Computed properties of KSnHI2 (P21/m)

This crystal was derived from KSnFI2 (P21/m; itself a constructed crystal) by replacing F by H.

How was it computed?
rVV10: plane-wave DFT (our DFT code), gave the structure
HSE06: hybrid DFT (our DFT code), at the rVV10 geometry

Computing times, on virtual CPUs of a shared AMD EPYC server
Method | k-points | One run
rVV10 (our DFT code) | 3×6×3 | 37 s on 1 CPU
HSE06 (our DFT code) | 2×3×2 | 56 s on 1 CPU
DD-RSH-CAM (VASP) | 2×3×2 | not given
One run is the wall time to compute the 10-atom cell from scratch, at fixed geometry with those k-points, plus any analysis of its bands, orbitals and charges, which differs between methods. One run of DD-RSH-CAM (VASP) leaves out the run for its permittivity.

A machine-learned potential finds that this structure, once disturbed, distorts and gains at least 8 meV per atom. Spin-orbit coupling is left out of the properties listed below, though the crystal holds I. The formation energy's elemental references include the I2 molecule. The geometry comes from the rVV10 functional, which tends to make lattice constants too large, by up to about 3%.

Where are the atoms?
The crystal is monoclinic (P21/m). Its primitive cell in extended XYZ format, in Å:
10
Lattice="8.5085 0 -0.0452 0 4.6016 0 -3.2378 0 8.3444" pbc="T T T"
H 5.408 3.451 3.282
H -0.137 1.15 5.017
K 0.182 3.451 3.364
K 5.088 1.15 4.936
Sn 4.851 3.451 1.491
Sn 0.42 1.15 6.808
I -1.819 3.451 7.137
I 7.089 1.15 1.162
I 2.543 3.451 5.94
I 2.727 1.15 2.359

What is known of its stability?
At 0 K, rVV10 finds no imaginary vibration at the zone centre.

What does the calculation predict?
Property | Method and value
Band gap (eV) | rVV10 gives 2.18, HSE06 gives 3.02
Formation energy (eV/atom) | rVV10 gives −0.870
Volume per atom (Å³) | rVV10 gives 32.60
Bulk modulus (GPa) | rVV10 gives 13

In rVV10 the gap is direct; the valence edge is mainly I p; the conduction edge is mainly Sn p. VdW-DF2 in the program VASP disagrees on the volume per atom, giving 37.46 Å³. r2SCAN+rVV10 in our DFT code has no result, as it relaxes the crystal to another structure.